Relaxed structures from a DFT study of Ru on C's site in C (Fd-3m)

They can include metastable forms and reference structures, such as a clean host or a free molecule. Learned potentials proposed many of the starting structures, and made any amorphous part.

A periodic cell (C255Ru, charge +1, net moment 1 μB), relaxed in DD-r2SCAN (17.3% exact exchange):
256
Lattice="-7.0916 7.0916 7.0916 7.0916 -7.0916 7.0916 7.0916 7.0916 -7.0916" pbc="T T T"
C 6.201 6.205 -6.202
C 7.085 5.323 -5.318
C 5.316 7.092 -5.316
C 6.201 4.433 -4.432
C 9.71 4.467 -4.438
C 4.432 6.206 -4.43
C 7.966 6.215 -4.432
C 4.433 9.749 -4.431
C 10.584 3.59 -3.559
C 3.55 3.547 -3.544
C 7.085 3.547 -3.546
C 5.317 5.32 -3.545
C 8.844 5.336 -3.548
C 3.549 7.096 -3.544
C 3.549 10.633 -3.546
C 2.669 2.662 -2.656
C 9.727 2.659 -2.659
C 4.434 4.433 -2.659
C 7.97 4.435 -2.661
C 2.669 6.215 -2.658
C 6.203 6.206 -2.661
C 4.433 7.98 -2.66
C 3.55 1.774 -1.771
C 7.085 1.772 -1.771
C 5.318 3.543 -1.775
C 8.855 3.547 -1.771
C 1.792 3.555 -1.764
C 3.55 5.323 -1.772
C 7.089 5.317 -1.776
C 1.774 7.096 -1.773
C 5.318 7.092 -1.775
C 3.544 8.865 -1.775
C 10.584 1.76 -1.728
C 2.665 0.889 -0.883
C 6.201 0.886 -0.885
C 9.71 0.88 -0.851
C 0.925 2.666 -0.851
C 4.434 2.659 -0.885
C 7.97 2.657 -0.883
C 11.522 2.655 -0.873
C 2.669 4.438 -0.88
C 6.204 4.425 -0.893
C 9.751 4.43 -0.888
C 0.89 6.214 -0.881
C 4.434 6.205 -0.889
C 2.655 7.981 -0.89
C 4.428 9.753 -0.892
C 2.653 11.528 -0.895
C 0 0 0.004
C 3.546 0.004 -0.001
C 7.085 0 0.004
C 10.627 -0.007 0.015
C 1.791 1.775 0.018
C 5.317 1.773 0.002
C 8.844 1.77 0.018
C 3.55 3.546 0.004
C 7.089 3.542 -0.001
C 10.635 3.545 0.004
C 0.008 3.552 0.015
C 1.775 5.322 0.004
C 5.32 5.305 -0.013
C -0.003 7.095 0.002
C 3.543 7.092 -0.003
C 1.752 8.867 -0.017
C 3.535 10.644 -0.015
C 1.768 12.414 -0.003
C 2.653 -0.878 0.882
C 6.201 -0.883 0.887
C 9.745 -0.891 0.895
C 0.888 0.89 0.891
C 4.432 0.888 0.888
C 7.966 0.886 0.897
C 11.52 0.884 0.893
C -0.885 2.661 0.893
C 2.669 2.66 0.897
C 6.203 2.658 0.888
C 9.747 2.656 0.891
C 0.89 4.437 0.895
C 4.434 4.429 0.887
C 7.982 4.424 0.882
C -0.888 6.212 0.894
C 2.659 6.207 0.889
C 6.212 6.176 0.857
C 0.878 7.98 0.884
C 4.43 7.982 0.874
C 2.619 9.757 0.852
C 0.874 11.529 0.881
C 5.326 7.056 1.738
C 3.493 8.878 1.729
C 3.535 -1.758 1.767
C 7.091 -1.769 1.774
C 10.638 -1.775 1.777
C 1.769 0.004 1.774
C 5.316 0.002 1.774
C 8.86 0.001 1.778
C -0.001 1.774 1.776
C 3.549 1.774 1.778
C 7.086 1.772 1.778
C 10.635 1.772 1.776
C -1.773 3.545 1.776
C 1.774 3.545 1.778
C 5.318 3.543 1.774
C 8.866 3.541 1.774
C -0.003 5.32 1.777
C 3.543 5.315 1.774
C 7.1 5.304 1.767
C -1.773 7.094 1.776
C 1.763 7.09 1.772
C -0.007 8.865 1.772
C -1.775 10.635 1.776
C 1.751 10.646 1.765
C 4.258 9.907 2.504
C 9.757 -2.656 2.662
C 6.205 -2.647 2.664
C 4.428 -0.881 2.658
C 7.979 -0.882 2.663
C -0.89 0.888 2.661
C 2.658 0.888 2.66
C 6.202 0.887 2.662
C 9.75 0.887 2.662
C 0.885 2.659 2.662
C 4.433 2.658 2.662
C 7.977 2.657 2.66
C -0.889 4.431 2.662
C 2.655 4.428 2.663
C 6.207 4.426 2.658
C -2.658 6.204 2.66
C 0.878 6.202 2.662
C 4.43 6.192 2.664
C -0.89 7.979 2.661
C 2.636 7.978 2.66
C -2.658 9.75 2.661
C 0.875 9.754 2.657
C 5.317 -1.765 3.546
C 8.883 -1.755 3.549
C -0.006 0.005 3.545
C 3.544 0.003 3.545
C 7.091 0.003 3.547
C -1.774 1.773 3.546
C 1.772 1.773 3.546
C 5.317 1.773 3.546
C 8.863 1.773 3.546
C -0.006 3.541 3.547
C 3.544 3.543 3.547
C 7.091 3.543 3.545
C -1.774 5.318 3.546
C 1.752 5.301 3.549
C 5.317 5.311 3.546
C -3.542 7.09 3.545
C -0.007 7.09 3.547
C -1.774 8.864 3.546
C 1.757 8.864 3.546
C 7.142 -3.501 3.559
C 3.493 7.047 3.559
C 4.43 -2.647 4.428
C 8.016 -2.624 4.439
C 2.655 -0.882 4.429
C 6.207 -0.881 4.435
C 0.885 0.887 4.431
C 4.433 0.887 4.431
C 7.977 0.888 4.432
C -0.89 2.657 4.432
C 2.658 2.657 4.432
C 6.202 2.658 4.431
C 9.75 2.659 4.431
C -2.66 4.431 4.431
C 0.875 4.422 4.433
C 4.428 4.426 4.435
C 7.979 4.428 4.429
C -4.426 6.202 4.43
C -0.891 6.204 4.433
C 2.619 6.17 4.439
C 6.205 6.192 4.428
C -2.658 7.979 4.432
C 0.875 7.975 4.436
C -0.89 9.75 4.432
C 6.377 -4.277 4.589
C 4.258 7.822 4.588
C 3.543 -1.769 5.319
C 7.1 -1.758 5.326
C 1.774 0.001 5.315
C 5.318 0.002 5.319
C -0.001 1.772 5.316
C 3.549 1.772 5.314
C 7.086 1.774 5.314
C -1.775 3.545 5.317
C 1.769 3.541 5.318
C 5.316 3.543 5.319
C 8.86 3.545 5.315
C -3.546 5.32 5.316
C -0.007 5.315 5.319
C 3.535 5.304 5.326
C 7.091 5.315 5.319
C -5.311 7.09 5.32
C -1.775 7.094 5.317
C 1.751 7.083 5.328
C 7.142 -5.306 5.364
C 5.326 -3.51 5.355
C 5.308 7.056 5.355
C 6.205 -6.201 6.218
C 6.212 -2.63 6.235
C 0.89 -0.891 6.197
C 4.434 -0.883 6.206
C -0.885 0.884 6.2
C 2.669 0.886 6.196
C 6.203 0.888 6.205
C 0.888 2.656 6.201
C 4.432 2.658 6.205
C 7.966 2.66 6.196
C -0.891 4.432 6.202
C 2.653 4.424 6.21
C 6.201 4.429 6.206
C -2.661 6.212 6.199
C 0.874 6.199 6.211
C 4.423 6.176 6.235
C 5.317 -5.319 7.1
C 1.775 -1.776 7.089
C 5.32 -1.76 7.105
C 0.008 -0.007 7.077
C 3.55 0 7.088
C -1.774 1.773 7.084
C 1.791 1.77 7.075
C 5.317 1.773 7.091
C 0 3.545 7.088
C 3.546 3.542 7.094
C 7.085 3.546 7.088
C -1.776 5.332 7.079
C 1.768 5.315 7.096
C 5.315 5.305 7.105
C 0.925 0.88 7.943
C -2.668 4.462 7.949
C 4.434 -2.659 7.982
C 2.669 -0.892 7.973
C 4.434 0.886 7.977
C -0.887 2.655 7.966
C 2.665 2.657 7.976
C 6.201 2.659 7.977
C 0.884 4.43 7.981
C 4.431 4.425 7.986
C 0.05 1.76 8.82
C -1.783 3.581 8.829
C 3.55 -1.777 8.865
C 1.792 -0.009 8.856
C 3.55 1.772 8.864
C 1.78 3.547 8.864
C -0.715 0.731 9.596
C 0.925 -0.922 9.745
C 2.669 0.883 9.748
C 2.669 -2.67 9.751
C 0.907 2.659 9.752
C 1.791 -1.791 10.636
C 0.05 -0.045 10.625
Ru -1.774 1.773 10.638
C 1.787 1.773 10.638
C 0.907 0.886 11.524
C 0.884 -0.884 13.295

A periodic cell (C255Ru), relaxed in DD-r2SCAN (17.3% exact exchange):
256
Lattice="-7.0916 7.0916 7.0916 7.0916 -7.0916 7.0916 7.0916 7.0916 -7.0916" pbc="T T T"
C 6.201 6.203 -6.2
C 7.086 5.322 -5.318
C 5.316 7.091 -5.316
C 6.202 4.432 -4.431
C 4.432 6.205 -4.43
C 3.547 3.546 -3.544
C 7.088 3.546 -3.547
C 5.318 5.319 -3.545
C 3.549 7.096 -3.544
C 2.664 2.662 -2.657
C 4.433 4.432 -2.66
C 7.973 4.434 -2.662
C 2.668 6.215 -2.659
C 6.204 6.205 -2.661
C 4.433 7.98 -2.66
C 3.547 1.774 -1.772
C 7.088 1.772 -1.772
C 5.319 3.541 -1.777
C 8.86 3.545 -1.773
C 1.788 3.554 -1.764
C 3.55 5.322 -1.773
C 7.09 5.315 -1.777
C 1.775 7.096 -1.773
C 5.319 7.091 -1.775
C 3.544 8.866 -1.775
C 10.592 1.755 -1.729
C 2.663 0.889 -0.884
C 6.202 0.887 -0.886
C 9.715 0.882 -0.851
C 0.92 2.663 -0.851
C 4.433 2.659 -0.886
C 7.973 2.656 -0.884
C 2.667 4.437 -0.881
C 6.204 4.422 -0.896
C 0.89 6.214 -0.881
C 4.434 6.203 -0.89
C 2.656 7.981 -0.89
C -0.002 0.001 0.004
C 3.545 0.005 -0.003
C 7.086 0 0.004
C 10.628 -0.009 0.017
C 1.789 1.776 0.018
C 5.318 1.773 0
C 8.846 1.769 0.018
C 3.55 3.545 0.004
C 7.09 3.541 -0.003
C 0.007 3.554 0.017
C 1.776 5.323 0.004
C 5.321 5.301 -0.017
C -0.001 7.096 0.004
C 3.546 7.092 -0.003
C 1.754 8.868 -0.017
C 2.653 -0.877 0.882
C 6.201 -0.882 0.885
C 9.745 -0.891 0.896
C 0.887 0.889 0.891
C 4.432 0.888 0.887
C 7.967 0.886 0.897
C 11.52 0.884 0.893
C -0.885 2.662 0.893
C 2.668 2.659 0.897
C 6.204 2.657 0.887
C 9.748 2.656 0.891
C 0.89 4.437 0.896
C 4.434 4.428 0.885
C 7.982 4.423 0.882
C -0.887 6.215 0.897
C 2.661 6.208 0.889
C 6.208 6.17 0.852
C 0.881 7.981 0.885
C 4.433 7.98 0.875
C 2.623 9.755 0.852
C 0.876 11.529 0.882
C 5.336 7.048 1.729
C 3.501 8.883 1.729
C 3.536 -1.757 1.765
C 7.09 -1.769 1.774
C 10.637 -1.776 1.778
C 1.769 0.005 1.774
C 5.316 0.003 1.773
C 8.86 0 1.778
C -0.001 1.774 1.776
C 3.549 1.774 1.778
C 7.086 1.772 1.778
C 10.636 1.772 1.776
C -1.773 3.546 1.776
C 1.775 3.545 1.778
C 5.319 3.543 1.773
C 8.867 3.541 1.774
C -0.001 5.322 1.778
C 3.546 5.315 1.774
C 7.099 5.302 1.765
C -1.773 7.096 1.778
C 1.768 7.092 1.774
C -0.004 8.866 1.773
C -1.775 10.633 1.778
C 1.756 10.646 1.765
C 9.754 -2.658 2.663
C 2.623 -2.624 2.656
C 6.202 -2.648 2.662
C 0.875 -0.877 2.66
C 4.429 -0.881 2.657
C 7.979 -0.882 2.663
C -0.889 0.888 2.661
C 2.658 0.888 2.66
C 6.202 0.888 2.662
C 9.75 0.887 2.662
C -2.659 2.657 2.661
C 0.885 2.659 2.662
C 4.433 2.658 2.662
C 7.977 2.657 2.66
C -0.888 4.432 2.662
C 2.656 4.428 2.663
C 6.206 4.426 2.657
C -2.659 6.205 2.66
C 0.881 6.203 2.663
C 4.433 6.194 2.662
C -0.889 7.98 2.662
C 2.647 7.98 2.662
C -2.659 9.749 2.662
C 0.879 9.753 2.657
C 3.501 -3.502 3.528
C 1.754 -1.755 3.543
C 5.318 -1.766 3.546
C 8.881 -1.755 3.55
C -0.006 0.004 3.545
C 3.544 0.003 3.545
C 7.091 0.003 3.547
C -1.774 1.773 3.546
C 1.772 1.773 3.546
C 5.318 1.773 3.546
C 8.863 1.773 3.546
C -3.542 3.541 3.545
C -0.006 3.541 3.547
C 3.544 3.543 3.547
C 7.091 3.543 3.545
C -1.774 5.319 3.546
C 1.754 5.301 3.55
C 5.318 5.312 3.546
C -3.544 7.091 3.545
C -0.004 7.091 3.547
C -1.774 8.864 3.546
C 1.765 8.864 3.546
C 7.134 -3.502 3.564
C 3.501 7.048 3.564
C 4.433 -2.648 4.431
C 8.012 -2.625 4.437
C 2.656 -0.882 4.43
C 6.206 -0.881 4.435
C 0.885 0.887 4.431
C 4.433 0.888 4.431
C 7.977 0.888 4.432
C -0.889 2.657 4.431
C 2.658 2.657 4.432
C 6.202 2.658 4.431
C 9.75 2.659 4.431
C -2.66 4.432 4.431
C 0.875 4.422 4.433
C 4.429 4.426 4.435
C 7.979 4.428 4.43
C -4.429 6.203 4.43
C -0.89 6.205 4.432
C 2.623 6.17 4.437
C 6.202 6.194 4.431
C -2.659 7.98 4.431
C 0.879 7.976 4.435
C -0.889 9.749 4.431
C 2.647 9.749 4.431
C 6.359 -4.277 4.588
C 4.276 7.823 4.588
C 3.546 -1.769 5.318
C 7.099 -1.757 5.328
C 1.775 0 5.314
C 5.319 0.003 5.319
C -0.001 1.772 5.316
C 3.549 1.772 5.315
C 7.086 1.774 5.315
C -1.775 3.546 5.316
C 1.769 3.541 5.319
C 5.316 3.543 5.319
C 8.86 3.545 5.314
C -3.547 5.322 5.314
C -0.006 5.315 5.319
C 3.536 5.302 5.328
C 7.09 5.315 5.318
C -5.316 7.092 5.318
C -1.775 7.096 5.315
C 1.756 7.083 5.328
C 7.134 -5.301 5.363
C 5.336 -3.502 5.363
C 5.299 7.048 5.363
C 6.202 -6.203 6.217
C 4.433 -4.434 6.217
C 2.661 -2.662 6.203
C 6.208 -2.624 6.241
C 0.89 -0.891 6.196
C 4.434 -0.882 6.207
C -0.885 0.884 6.2
C 2.668 0.886 6.196
C 6.204 0.888 6.205
C -2.663 2.662 6.2
C 0.887 2.656 6.201
C 4.432 2.657 6.205
C 7.967 2.659 6.196
C -4.438 4.437 6.196
C -0.891 4.434 6.201
C 2.653 4.423 6.21
C 6.201 4.428 6.207
C -2.661 6.215 6.196
C 0.876 6.2 6.21
C 4.427 6.17 6.241
C 5.318 -5.319 7.099
C 3.546 -3.547 7.096
C 1.776 -1.777 7.088
C 5.321 -1.755 7.11
C 0.007 -0.009 7.076
C 3.55 0 7.089
C -1.774 1.773 7.085
C 1.789 1.769 7.074
C 5.318 1.773 7.092
C -0.002 3.545 7.088
C 3.545 3.541 7.095
C 7.086 3.545 7.089
C -3.555 3.554 7.076
C -5.324 5.323 7.088
C -1.778 5.336 7.074
C 1.768 5.315 7.096
C 5.314 5.301 7.11
C 0.92 0.882 7.944
C -2.665 4.467 7.943
C 4.434 -2.658 7.983
C 2.667 -0.891 7.974
C 4.433 0.887 7.979
C -0.89 2.657 7.967
C 2.663 2.656 7.977
C 6.202 2.659 7.979
C 0.883 4.43 7.981
C 4.431 4.422 7.988
C 0.043 1.755 8.821
C -1.792 3.59 8.821
C 3.55 -1.776 8.865
C 1.788 -0.009 8.856
C 3.547 1.772 8.865
C 1.775 3.545 8.866
C -0.732 0.731 9.596
C -2.816 2.814 9.596
C 0.92 -0.922 9.747
C 2.664 0.884 9.749
C 2.668 -2.669 9.751
C 0.897 2.657 9.753
C 1.789 -1.791 10.634
C 0.043 -0.044 10.62
Ru -1.774 1.773 10.638
C 1.779 1.773 10.638
C 0.897 0.888 11.522
C 0.883 -0.884 13.295

A periodic cell (C255Ru, charge -1, net moment 1 μB), relaxed in DD-r2SCAN (17.3% exact exchange):
256
Lattice="-7.0916 7.0916 7.0916 7.0916 -7.0916 7.0916 7.0916 7.0916 -7.0916" pbc="T T T"
C 6.201 6.203 -6.2
C 7.083 5.323 -5.318
C 5.316 7.091 -5.315
C 6.202 4.432 -4.431
C 4.431 6.205 -4.43
C 3.547 3.545 -3.544
C 7.088 3.546 -3.546
C 5.317 5.319 -3.545
C 3.549 7.095 -3.544
C 2.663 2.66 -2.656
C 4.433 4.432 -2.659
C 7.971 4.436 -2.661
C 2.667 6.213 -2.659
C 6.202 6.206 -2.659
C 4.432 7.98 -2.66
C 3.547 1.774 -1.772
C 7.089 1.772 -1.772
C 5.319 3.541 -1.776
C 8.861 3.544 -1.773
C 1.786 3.552 -1.763
C 3.549 5.321 -1.772
C 7.089 5.316 -1.776
C 1.774 7.095 -1.774
C 5.318 7.092 -1.773
C 3.544 8.865 -1.775
C 10.605 1.748 -1.732
C 2.663 0.89 -0.884
C 6.203 0.888 -0.887
C 9.721 0.883 -0.855
C 0.921 2.658 -0.851
C 4.433 2.659 -0.886
C 7.974 2.657 -0.884
C 2.667 4.435 -0.881
C 6.204 4.423 -0.894
C 0.889 6.212 -0.882
C 4.433 6.203 -0.889
C 2.655 7.98 -0.892
C -0.002 0.001 0.005
C 3.545 0.007 -0.004
C 7.087 0.001 0.003
C 10.631 -0.009 0.015
C 1.791 1.777 0.019
C 5.318 1.773 0.001
C 8.849 1.769 0.017
C 3.55 3.546 0.004
C 7.091 3.541 -0.002
C 0.008 3.552 0.015
C 1.776 5.322 0.005
C 5.322 5.303 -0.014
C -0.002 7.095 0.003
C 3.547 7.092 -0.002
C 1.744 8.868 -0.027
C 2.61 9.752 0.839
C 2.653 -0.875 0.882
C 6.202 -0.881 0.883
C 9.747 -0.891 0.895
C 0.888 0.89 0.892
C 4.432 0.889 0.887
C 7.969 0.887 0.896
C 11.522 0.884 0.892
C -0.885 2.661 0.892
C 2.669 2.659 0.898
C 6.204 2.658 0.888
C 9.749 2.656 0.891
C 0.89 4.435 0.895
C 4.434 4.429 0.886
C 7.982 4.424 0.884
C -0.888 6.213 0.896
C 2.661 6.207 0.89
C 6.207 6.174 0.858
C 0.88 7.98 0.883
C 4.432 7.98 0.88
C 0.874 11.529 0.882
C 5.342 7.051 1.742
C 3.487 8.884 1.716
C 3.534 -1.752 1.763
C 7.09 -1.77 1.775
C 10.636 -1.777 1.779
C 1.767 0.007 1.774
C 5.317 0.003 1.773
C 8.861 0 1.778
C -0.001 1.774 1.776
C 3.55 1.775 1.779
C 7.087 1.772 1.778
C 10.637 1.771 1.776
C -1.772 3.545 1.776
C 1.776 3.546 1.779
C 5.319 3.544 1.774
C 8.867 3.54 1.774
C -0.001 5.321 1.778
C 3.547 5.316 1.776
C 7.1 5.304 1.768
C -1.773 7.095 1.778
C 1.769 7.092 1.775
C -0.004 8.865 1.773
C -1.776 10.632 1.779
C 1.75 10.648 1.763
C 6.202 -2.652 2.66
C 9.754 -2.658 2.663
C 2.61 -2.611 2.659
C 0.87 -0.871 2.661
C 4.429 -0.88 2.657
C 7.979 -0.883 2.662
C -0.891 0.89 2.662
C 2.658 0.889 2.661
C 6.202 0.887 2.661
C 9.751 0.887 2.661
C -2.658 2.657 2.661
C 0.885 2.659 2.662
C 4.433 2.658 2.662
C 7.977 2.657 2.66
C -0.888 4.432 2.661
C 2.657 4.429 2.663
C 6.207 4.427 2.659
C -2.658 6.205 2.66
C 0.882 6.203 2.662
C 4.435 6.195 2.664
C -0.888 7.98 2.661
C 2.651 7.98 2.66
C -2.659 9.749 2.662
C 0.879 9.753 2.657
C 3.487 -3.488 3.526
C 5.317 -1.77 3.546
C 1.744 -1.745 3.542
C -0.009 0.008 3.545
C 3.544 0.003 3.546
C 7.09 0.001 3.547
C -1.775 1.773 3.547
C 1.772 1.773 3.547
C 5.317 1.773 3.546
C 8.863 1.772 3.546
C -3.542 3.541 3.545
C -0.005 3.542 3.548
C 3.545 3.544 3.548
C 7.091 3.543 3.545
C -1.773 5.319 3.546
C 5.32 5.313 3.548
C -3.544 7.091 3.545
C -0.002 7.092 3.547
C -1.774 8.865 3.546
C 1.768 8.865 3.546
C 7.131 -3.515 3.571
C 8.879 -1.758 3.551
C 1.757 5.303 3.551
C 3.513 7.051 3.571
C 4.432 -2.652 4.43
C 8.008 -2.63 4.436
C 2.655 -0.881 4.431
C 6.206 -0.884 4.434
C 0.884 0.888 4.432
C 4.432 0.887 4.431
C 7.976 0.887 4.431
C -0.889 2.658 4.432
C 2.659 2.658 4.433
C 6.201 2.658 4.429
C 9.75 2.658 4.43
C -2.659 4.432 4.43
C 0.877 4.423 4.432
C 4.43 4.427 4.435
C 7.979 4.427 4.429
C -4.429 6.203 4.429
C -0.888 6.206 4.431
C 2.629 6.174 4.436
C 6.205 6.195 4.434
C -2.659 7.981 4.429
C 0.883 7.976 4.434
C -0.888 9.75 4.431
C 2.651 9.75 4.43
C 6.35 -4.318 4.579
C 4.317 7.832 4.579
C 3.547 -1.77 5.318
C 7.098 -1.761 5.327
C 1.774 0.001 5.316
C 5.318 0.001 5.319
C -0.001 1.772 5.318
C 3.549 1.771 5.316
C 7.083 1.774 5.311
C -1.775 3.546 5.316
C 1.77 3.541 5.319
C 5.316 3.543 5.319
C 8.859 3.545 5.312
C -3.546 5.323 5.312
C -0.004 5.316 5.318
C 3.539 5.304 5.329
C 7.09 5.314 5.318
C -5.316 7.093 5.318
C -1.775 7.099 5.311
C 1.76 7.084 5.327
C 7.131 -5.304 5.36
C 5.342 -3.515 5.36
C 5.303 7.051 5.36
C 6.205 -6.206 6.215
C 4.435 -4.437 6.216
C 2.661 -2.662 6.204
C 6.207 -2.63 6.237
C 0.889 -0.89 6.199
C 4.433 -0.883 6.208
C -0.886 0.885 6.203
C 2.667 0.887 6.198
C 6.202 0.887 6.205
C -2.663 2.662 6.199
C 0.888 2.657 6.202
C 4.431 2.657 6.206
C 7.962 2.658 6.19
C -4.439 4.437 6.194
C -0.89 4.436 6.2
C 2.655 4.424 6.21
C 6.201 4.427 6.208
C -2.659 6.221 6.19
C 0.879 6.201 6.21
C 4.432 6.17 6.241
C 5.32 -5.321 7.098
C 3.547 -3.549 7.095
C 1.776 -1.777 7.089
C 5.322 -1.758 7.108
C 0.006 -0.008 7.08
C 3.549 0 7.09
C -1.775 1.773 7.089
C 1.788 1.769 7.077
C 5.317 1.772 7.092
C -0.002 3.544 7.09
C 3.545 3.54 7.096
C 7.083 3.545 7.088
C -3.557 3.556 7.071
C -5.324 5.323 7.088
C -1.778 5.346 7.065
C 1.769 5.314 7.096
C 5.313 5.3 7.111
C 0.917 0.883 7.949
C -2.661 4.48 7.93
C 4.434 -2.658 7.982
C 2.667 -0.891 7.975
C 4.433 0.887 7.979
C -0.89 2.659 7.971
C 2.662 2.656 7.978
C 6.202 2.658 7.979
C 0.883 4.429 7.982
C 4.432 4.421 7.99
C 0.04 1.748 8.834
C -1.794 3.603 8.807
C 3.55 -1.777 8.865
C 1.786 -0.009 8.859
C 3.547 1.771 8.866
C 1.774 3.543 8.868
C -2.904 2.903 9.508
C -0.741 0.74 9.638
C 2.669 -2.67 9.752
C 0.921 -0.922 9.752
C 2.663 0.884 9.75
C 0.896 2.655 9.756
C 1.791 -1.792 10.634
C 0.04 -0.041 10.624
C 1.778 1.771 10.64
Ru -1.858 1.857 10.554
C 0.895 0.885 11.526
C 0.883 -0.885 13.295
